Relaxed structures from a DFT study of these cases:
- MoOCl4 adsorbed on Cu2O(100) with 5.6 bridging OH per nm² (a model of copper's native oxide)
- the reaction MoOCl4 → MoOCl3* + Cl* on Cu2O(100) with 5.6 bridging OH per nm² (a model of copper's native oxide)
- the reaction O-H* + MoOCl4 → O-MoOCl3* + HCl on Cu2O(100) with 5.6 bridging OH per nm² (a model of copper's native oxide)

They can include metastable forms and reference structures, such as a clean host or a free molecule. Learned potentials proposed many of the starting structures, and made any amorphous part.

A slab (Cu64H16O40), relaxed in r2SCAN+rVV10 with the first 56 atoms held:
120
Lattice="11.9648 0 0 0 11.9648 0 0 0 27.5" pbc="T T F"
H 2.984 0.804 6.008
H 8.967 0.816 6.012
H 5.975 3.802 6.002
H 11.955 3.81 6.005
H 2.991 6.791 6.003
H 8.97 6.787 6
H -0.001 9.783 6.015
H 5.982 9.79 6.003
O 5.976 2.989 6.521
O 11.957 2.994 6.521
O 2.989 5.976 6.522
O 8.971 5.975 6.521
O 5.98 8.975 6.521
O 11.962 8.967 6.53
O 2.984 11.954 6.526
O 8.966 11.963 6.525
Cu 1.565 0.014 7.71
Cu 4.402 0.014 7.711
Cu 7.549 0.019 7.712
Cu 10.384 0.017 7.71
Cu 1.411 3.013 7.706
Cu 4.558 3.011 7.706
Cu 7.394 3.013 7.707
Cu 10.54 3.014 7.707
Cu 1.57 6.001 7.706
Cu 4.406 5.999 7.708
Cu 7.552 5.999 7.706
Cu 10.388 6.001 7.708
Cu 1.416 8.988 7.714
Cu 4.563 8.997 7.706
Cu 7.397 8.995 7.708
Cu 10.542 8.988 7.713
O 5.975 0.001 8.656
O 2.984 2.988 8.651
O 8.967 2.99 8.653
O 5.98 5.982 8.652
O 11.962 5.983 8.652
O 2.992 8.972 8.655
O 8.968 8.971 8.656
O 11.957 11.963 8.655
Cu 2.983 1.487 9.714
Cu 5.978 1.505 9.71
Cu 8.969 1.488 9.714
Cu 11.958 1.503 9.708
Cu 2.985 4.491 9.708
Cu 5.98 4.481 9.716
Cu 8.97 4.493 9.71
Cu 11.96 4.482 9.714
Cu 2.989 7.469 9.715
Cu 5.978 7.486 9.708
Cu 8.969 7.469 9.718
Cu 11.961 7.485 9.71
Cu 2.986 10.476 9.71
Cu 5.977 10.464 9.718
Cu 8.969 10.476 9.71
Cu 11.958 10.46 9.715
O 5.963 2.99 10.791
O 11.962 2.99 10.79
O 2.99 5.977 10.789
O 8.972 5.978 10.793
O 5.974 8.971 10.789
O 11.948 8.97 10.794
O 2.987 11.962 10.791
O 8.97 11.962 10.791
Cu 10.46 0 11.865
Cu 1.488 2.986 11.863
Cu 4.479 2.986 11.878
Cu 7.458 2.986 11.862
Cu 10.473 2.987 11.867
Cu 1.498 5.98 11.864
Cu 4.477 5.975 11.87
Cu 7.479 5.974 11.865
Cu 10.463 5.97 11.866
Cu 1.476 8.968 11.865
Cu 4.481 8.968 11.861
Cu 7.457 8.967 11.876
Cu 10.455 8.967 11.866
Cu 1.496 11.955 11.866
Cu 4.475 11.96 11.87
Cu 7.478 11.962 11.863
O 2.979 2.985 12.94
O 8.966 2.986 12.916
O 5.981 5.973 12.926
O 11.962 5.973 12.93
O 2.979 8.968 12.918
O 8.96 8.966 12.939
O 5.98 11.961 12.925
O 11.959 11.962 12.931
Cu 2.955 1.415 13.889
Cu 8.945 1.415 13.864
Cu 0.002 1.571 13.876
Cu 5.959 1.561 13.88
Cu 0.004 4.399 13.876
Cu 5.959 4.409 13.88
Cu 2.954 4.556 13.889
Cu 8.947 4.556 13.865
Cu 2.978 7.4 13.868
Cu 8.969 7.391 13.885
Cu 5.957 7.54 13.876
Cu 11.908 7.549 13.874
Cu 5.957 10.395 13.876
Cu 11.909 10.386 13.874
Cu 2.978 10.535 13.868
Cu 8.966 10.543 13.883
O 5.869 2.985 15.047
O 5.871 8.968 15.038
O 8.916 0.004 15.061
O 11.931 2.985 15.073
O 2.998 5.986 15.053
O 8.92 5.966 15.063
O 11.892 8.968 15.065
O 2.997 11.949 15.054
H 11.054 8.969 15.543
H 9.723 0.035 15.591
H 0.789 2.985 15.579
H 6.624 2.985 15.646
H 9.727 5.935 15.591
H 2.204 6.02 15.6
H 6.621 8.968 15.644
H 2.201 11.915 15.598

A slab (Cl4Cu64H16MoO41), relaxed in r2SCAN+rVV10 with the first 56 atoms held:
126
Lattice="11.9648 0 0 0 11.9648 0 0 0 27.5" pbc="T T F"
H 2.984 0.804 6.008
H 8.967 0.816 6.012
H 5.975 3.802 6.002
H 11.955 3.81 6.005
H 2.991 6.791 6.003
H 8.97 6.787 6
H -0.001 9.783 6.015
H 5.982 9.79 6.003
O 5.976 2.989 6.521
O 11.957 2.994 6.521
O 2.989 5.976 6.522
O 8.971 5.975 6.521
O 5.98 8.975 6.521
O 11.962 8.967 6.53
O 2.984 11.954 6.526
O 8.966 11.963 6.525
Cu 1.565 0.014 7.71
Cu 4.402 0.014 7.711
Cu 7.549 0.019 7.712
Cu 10.384 0.017 7.71
Cu 1.411 3.013 7.706
Cu 4.558 3.011 7.706
Cu 7.394 3.013 7.707
Cu 10.54 3.014 7.707
Cu 1.57 6.001 7.706
Cu 4.406 5.999 7.708
Cu 7.552 5.999 7.706
Cu 10.388 6.001 7.708
Cu 1.416 8.988 7.714
Cu 4.563 8.997 7.706
Cu 7.397 8.995 7.708
Cu 10.542 8.988 7.713
O 5.975 0.001 8.656
O 2.984 2.988 8.651
O 8.967 2.99 8.653
O 5.98 5.982 8.652
O 11.962 5.983 8.652
O 2.992 8.972 8.655
O 8.968 8.971 8.656
O 11.957 11.963 8.655
Cu 2.983 1.487 9.714
Cu 5.978 1.505 9.71
Cu 8.969 1.488 9.714
Cu 11.958 1.503 9.708
Cu 2.985 4.491 9.708
Cu 5.98 4.481 9.716
Cu 8.97 4.493 9.71
Cu 11.96 4.482 9.714
Cu 2.989 7.469 9.715
Cu 5.978 7.486 9.708
Cu 8.969 7.469 9.718
Cu 11.961 7.485 9.71
Cu 2.986 10.476 9.71
Cu 5.977 10.464 9.718
Cu 8.969 10.476 9.71
Cu 11.958 10.46 9.715
O 5.955 2.99 10.791
O 11.948 2.995 10.786
O 2.971 5.973 10.789
O 9.008 5.978 10.795
O 6.01 8.971 10.786
O 11.961 8.971 10.796
O 2.982 11.96 10.784
O 8.918 11.962 10.786
Cu 7.502 5.97 11.85
Cu 4.501 8.949 11.83
Cu 1.462 11.947 11.812
Cu 10.421 11.947 11.835
Cu 4.463 2.944 11.864
Cu 1.462 2.969 11.871
Cu 7.452 3.005 11.857
Cu 10.458 3.023 11.855
Cu 1.485 6.045 11.879
Cu 4.473 5.96 11.853
Cu 10.502 6.049 11.874
Cu 1.465 8.931 11.909
Cu 7.491 8.95 11.874
Cu 10.511 8.957 11.929
Cu 4.444 11.942 11.891
Cu 7.421 11.958 11.852
O 2.963 2.887 12.921
O 8.958 3.009 12.908
O 5.992 5.952 12.891
O 3.017 8.911 12.893
O 11.929 11.916 12.865
O 5.944 11.954 12.944
O 0.012 6.195 12.952
O 8.982 8.955 12.955
Cu 0.053 10.248 13.705
Cu 8.831 1.431 13.841
Cu 11.786 1.503 13.835
Cu 2.71 1.356 13.892
Cu 5.986 1.553 13.896
Cu 2.985 4.443 13.872
Cu 5.961 4.414 13.883
Cu 8.974 4.568 13.875
Cu 3.036 7.34 13.866
Cu 8.941 7.405 13.929
Cu 5.92 7.499 13.87
Cu 5.914 10.387 13.889
Cu 2.815 10.472 13.852
Cu 8.786 10.523 13.878
Cu 11.792 4.631 13.97
Cu 11.959 7.673 14.161
O 11.514 3.008 14.839
O 8.613 0.006 14.992
O 5.861 2.987 15.035
O 3.082 5.877 14.986
O 5.77 8.936 15.002
O 2.423 11.878 14.993
O 8.914 5.969 15.066
O 11.74 9.234 15.348
H 10.786 9.365 15.488
H 2.295 5.918 15.56
H 9.74 5.965 15.589
H 9.337 11.963 15.641
H 6.557 3 15.703
H 11.902 3.005 15.722
H 6.411 8.929 15.721
H 2.946 11.899 15.809
Cl 0.005 5.994 16.023
Cl 2.593 8.818 16.251
Cl 11.359 11.941 16.603
Mo 0.79 10.071 17.022
Cl 2.274 11.496 18.102
O 0.096 9.226 18.252

A slab (Cu64H16O40), relaxed in r2SCAN+rVV10 with the first 56 atoms held:
120
Lattice="11.9648 0 0 0 11.9648 0 0 0 27.5" pbc="T T F"
H 2.984 0.804 6.008
H 8.967 0.816 6.012
H 5.975 3.802 6.002
H 11.955 3.81 6.005
H 2.991 6.791 6.003
H 8.97 6.787 6
H -0.001 9.783 6.015
H 5.982 9.79 6.003
O 5.976 2.989 6.521
O 11.957 2.994 6.521
O 2.989 5.976 6.522
O 8.971 5.975 6.521
O 5.98 8.975 6.521
O 11.962 8.967 6.53
O 2.984 11.954 6.526
O 8.966 11.963 6.525
Cu 1.565 0.014 7.71
Cu 4.402 0.014 7.711
Cu 7.549 0.019 7.712
Cu 10.384 0.017 7.71
Cu 1.411 3.013 7.706
Cu 4.558 3.011 7.706
Cu 7.394 3.013 7.707
Cu 10.54 3.014 7.707
Cu 1.57 6.001 7.706
Cu 4.406 5.999 7.708
Cu 7.552 5.999 7.706
Cu 10.388 6.001 7.708
Cu 1.416 8.988 7.714
Cu 4.563 8.997 7.706
Cu 7.397 8.995 7.708
Cu 10.542 8.988 7.713
O 5.975 0.001 8.656
O 2.984 2.988 8.651
O 8.967 2.99 8.653
O 5.98 5.982 8.652
O 11.962 5.983 8.652
O 2.992 8.972 8.655
O 8.968 8.971 8.656
O 11.957 11.963 8.655
Cu 2.983 1.487 9.714
Cu 5.978 1.505 9.71
Cu 8.969 1.488 9.714
Cu 11.958 1.503 9.708
Cu 2.985 4.491 9.708
Cu 5.98 4.481 9.716
Cu 8.97 4.493 9.71
Cu 11.96 4.482 9.714
Cu 2.989 7.469 9.715
Cu 5.978 7.486 9.708
Cu 8.969 7.469 9.718
Cu 11.961 7.485 9.71
Cu 2.986 10.476 9.71
Cu 5.977 10.464 9.718
Cu 8.969 10.476 9.71
Cu 11.958 10.46 9.715
O 0.017 2.99 10.79
O 5.956 2.99 10.791
O 2.993 5.977 10.789
O 8.972 5.978 10.793
O 5.986 8.971 10.789
O 11.927 8.97 10.793
O 2.991 11.962 10.791
O 8.97 11.962 10.79
Cu 1.504 2.984 11.872
Cu 4.48 2.985 11.887
Cu 7.458 2.985 11.851
Cu 10.488 2.986 11.857
Cu 1.501 5.977 11.862
Cu 4.481 5.975 11.869
Cu 7.481 5.975 11.867
Cu 10.464 5.968 11.865
Cu 1.46 8.967 11.853
Cu 4.485 8.966 11.851
Cu 7.461 8.965 11.886
Cu 10.437 8.965 11.872
Cu 1.498 11.956 11.864
Cu 4.479 11.957 11.869
Cu 7.48 11.957 11.866
Cu 10.461 11.963 11.864
O 8.973 2.984 12.894
O 0.002 5.967 12.929
O 5.982 5.974 12.928
O 2.97 8.964 12.894
O 5.981 11.953 12.927
O 11.963 11.962 12.928
O 2.987 2.982 12.961
O 8.952 8.963 12.96
Cu 2.97 1.4 13.894
Cu 8.966 1.423 13.856
Cu 0.011 1.57 13.876
Cu 5.975 1.556 13.877
Cu 0.013 4.394 13.877
Cu 5.975 4.407 13.878
Cu 8.967 4.543 13.858
Cu 2.969 4.564 13.894
Cu 2.977 7.403 13.855
Cu 8.974 7.381 13.892
Cu 5.952 7.541 13.879
Cu 11.913 7.544 13.87
Cu 5.953 10.387 13.88
Cu 11.913 10.385 13.869
Cu 2.977 10.526 13.855
Cu 8.972 10.547 13.889
O 5.901 2.981 15.044
O 6.001 8.964 15.05
O 8.93 0.018 15.053
O 11.955 2.982 15.076
O 8.933 5.947 15.057
O 3 6.001 15.057
O 11.903 8.965 15.06
O 2.999 11.928 15.057
H 11.063 8.966 15.537
H 9.728 0.043 15.594
H 0.819 2.981 15.57
H 6.666 2.981 15.632
H 9.733 5.922 15.597
H 2.196 6.028 15.588
H 5.223 8.964 15.62
H 2.193 11.9 15.586

A slab (Cl3Cu64H15MoO41), relaxed in r2SCAN+rVV10 with the first 56 atoms held:
124
Lattice="11.9648 0 0 0 11.9648 0 0 0 27.5" pbc="T T F"
H 2.984 0.804 6.008
H 8.967 0.816 6.012
H 5.975 3.802 6.002
H 11.955 3.81 6.005
H 2.991 6.791 6.003
H 8.97 6.787 6
H -0.001 9.783 6.015
H 5.982 9.79 6.003
O 5.976 2.989 6.521
O 11.957 2.994 6.521
O 2.989 5.976 6.522
O 8.971 5.975 6.521
O 5.98 8.975 6.521
O 11.962 8.967 6.53
O 2.984 11.954 6.526
O 8.966 11.963 6.525
Cu 1.565 0.014 7.71
Cu 4.402 0.014 7.711
Cu 7.549 0.019 7.712
Cu 10.384 0.017 7.71
Cu 1.411 3.013 7.706
Cu 4.558 3.011 7.706
Cu 7.394 3.013 7.707
Cu 10.54 3.014 7.707
Cu 1.57 6.001 7.706
Cu 4.406 5.999 7.708
Cu 7.552 5.999 7.706
Cu 10.388 6.001 7.708
Cu 1.416 8.988 7.714
Cu 4.563 8.997 7.706
Cu 7.397 8.995 7.708
Cu 10.542 8.988 7.713
O 5.975 0.001 8.656
O 2.984 2.988 8.651
O 8.967 2.99 8.653
O 5.98 5.982 8.652
O 11.962 5.983 8.652
O 2.992 8.972 8.655
O 8.968 8.971 8.656
O 11.957 11.963 8.655
Cu 2.983 1.487 9.714
Cu 5.978 1.505 9.71
Cu 8.969 1.488 9.714
Cu 11.958 1.503 9.708
Cu 2.985 4.491 9.708
Cu 5.98 4.481 9.716
Cu 8.97 4.493 9.71
Cu 11.96 4.482 9.714
Cu 2.989 7.469 9.715
Cu 5.978 7.486 9.708
Cu 8.969 7.469 9.718
Cu 11.961 7.485 9.71
Cu 2.986 10.476 9.71
Cu 5.977 10.464 9.718
Cu 8.969 10.476 9.71
Cu 11.958 10.46 9.715
O 5.97 2.99 10.794
O 11.947 2.99 10.786
O 3.045 5.977 10.783
O 8.983 5.977 10.791
O 5.92 8.971 10.787
O 11.89 8.97 10.789
O 3.043 11.962 10.785
O 8.981 11.963 10.789
Cu 10.496 0.016 11.835
Cu 1.551 5.977 11.846
Cu 10.498 5.955 11.835
Cu 1.549 11.959 11.847
Cu 1.47 2.985 11.866
Cu 4.481 2.986 11.874
Cu 7.457 2.986 11.878
Cu 10.457 2.986 11.866
Cu 4.531 5.976 11.869
Cu 7.507 5.98 11.883
Cu 1.393 8.968 11.894
Cu 4.417 8.968 11.853
Cu 7.395 8.967 11.873
Cu 10.383 8.967 11.857
Cu 4.531 11.959 11.87
Cu 7.507 11.955 11.883
O 0.043 -0.001 12.882
O 2.971 2.984 12.923
O 8.961 2.985 12.935
O 0.046 5.973 12.882
O 2.913 8.967 12.915
O 8.881 8.967 12.935
O 6.018 5.977 12.952
O 6.018 11.958 12.952
Cu 11.699 7.551 13.8
Cu 11.698 10.385 13.8
Cu 3.08 1.433 13.889
Cu 9.04 1.431 13.907
Cu 6.008 1.55 13.917
Cu 11.927 1.552 13.863
Cu 6.008 4.421 13.917
Cu 11.929 4.42 13.864
Cu 3.079 4.535 13.888
Cu 9.042 4.539 13.907
Cu 3.116 7.406 13.859
Cu 8.985 7.405 13.9
Cu 5.945 7.529 13.924
Cu 5.945 10.406 13.925
Cu 3.116 10.528 13.86
Cu 8.984 10.53 13.899
O 11.339 8.968 14.937
O 11.751 2.986 15.007
O 3.286 5.973 15
O 3.286 11.961 15.001
O 5.927 2.985 15.06
O 9.044 5.973 15.055
O 5.968 8.967 15.064
O 9.042 11.962 15.054
H 9.844 6.003 15.602
H 9.842 11.932 15.602
H 0.432 2.985 15.723
H 6.638 2.985 15.711
H 2.576 6.043 15.661
H 5.213 8.967 15.667
H 2.577 11.891 15.662
Cl 0.37 6.526 16.382
Cl 0.37 11.412 16.38
Mo 0.305 8.969 16.598
Cl 2.642 8.969 16.764
O 11.366 8.969 17.989
